Relaxed crystal structures

RbCuSe (Pmma), relaxed in r2SCAN+rVV10:
{"group": "Pmma", "cell": {"a": 5.2, "b": 4.776, "c": 6.944}, "sites": [["Rb", "2e", 0.25, 0, 0.3125], ["Cu", "2b", 0, 0.5, 0], ["Se", "2f", 0.25, 0.5, 0.732]]}

CsKSe (P63/mmc), relaxed in r2SCAN+rVV10:
{"group": "P6_3/mmc", "cell": {"a": 5.634, "c": 7.668}, "sites": [["Cs", "2a", 0, 0, 0], ["K", "2d", "1/3", "2/3", 0.75], ["Se", "2c", "1/3", "2/3", 0.25]]}

ThSeS (Pnma), relaxed in r2SCAN+rVV10:
{"group": "Pnma", "cell": {"a": 7.497, "b": 4.338, "c": 8.722}, "sites": [["Se", "4c", 0.0315, 0.25, 0.666], ["S", "4c", 0.1427, 0.25, 0.068], ["Th", "4c", 0.2675, 0.25, 0.3766]]}

Th2SeS2 (Pnma), no spin, relaxed in r2SCAN+rVV10:
{"group": "Pbnm", "cell": {"a": 11.16, "b": 10.93, "c": 3.974}, "sites": [["Th", "4c", 0.3208, 0.983, 0.25], ["Th", "4c", 0.5203, 0.296, 0.25], ["Se", "4c", 0.8766, 0.0541, 0.25], ["S", "4c", 0.5556, 0.8754, 0.25], ["S", "4c", 0.2024, 0.2199, 0.25]]}

ThSeS (P-62m), relaxed in r2SCAN+rVV10:
{"group": "P-62m", "cell": {"a": 7.504, "c": 4.336}, "sites": [["Th", "1b", 0, 0, 0.5], ["Th", "2c", "1/3", "2/3", 0], ["S", "3f", 0.2573, 0, 0], ["Se", "3g", 0.5921, 0, 0.5]]}

HfSeS (P21/m), relaxed in r2SCAN+rVV10:
{"group": "P2_1/m", "cell": {"a": 6.388, "b": 3.691, "c": 6.099, "beta": 90.74}, "sites": [["Hf", "2e", 0.2452, 0.25, 0.0034], ["Se", "2e", 0.5867, 0.25, 0.2584], ["S", "2e", 0.9136, 0.25, 0.7671]]}

AlSe (P63/mmc), no spin, relaxed in r2SCAN+rVV10:
{"group": "P6_3/mmc", "cell": {"a": 3.746, "c": 16.481}, "sites": [["Al", "4f", "1/3", "2/3", 0.1718], ["Se", "4f", "2/3", "1/3", 0.1023]]}

LaAsSe (P21/m), relaxed in r2SCAN+rVV10:
{"group": "P2_1/m", "cell": {"a": 5.859, "b": 5.851, "c": 9.005, "beta": 90.74}, "sites": [["As", "4f", 0.2101, 0.4637, 0.0048], ["La", "2e", 0.9923, 0.25, 0.2905], ["La", "2e", 0.4936, 0.75, 0.2766], ["Se", "2e", 1.003, 0.25, 0.6313], ["Se", "2e", 0.503, 0.75, 0.6277]]}

AcAsSe (P21/m), relaxed in r2SCAN+rVV10:
{"group": "P2_1/m", "cell": {"a": 6.059, "b": 6.026, "c": 9.264, "beta": 90.98}, "sites": [["As", "4f", 0.2024, 0.4595, 0.0047], ["Ac", "2e", 0.9904, 0.25, 0.2924], ["Ac", "2e", 0.4925, 0.75, 0.2746], ["Se", "2e", 0.0033, 0.25, 0.6317], ["Se", "2e", 0.5045, 0.75, 0.6263]]}
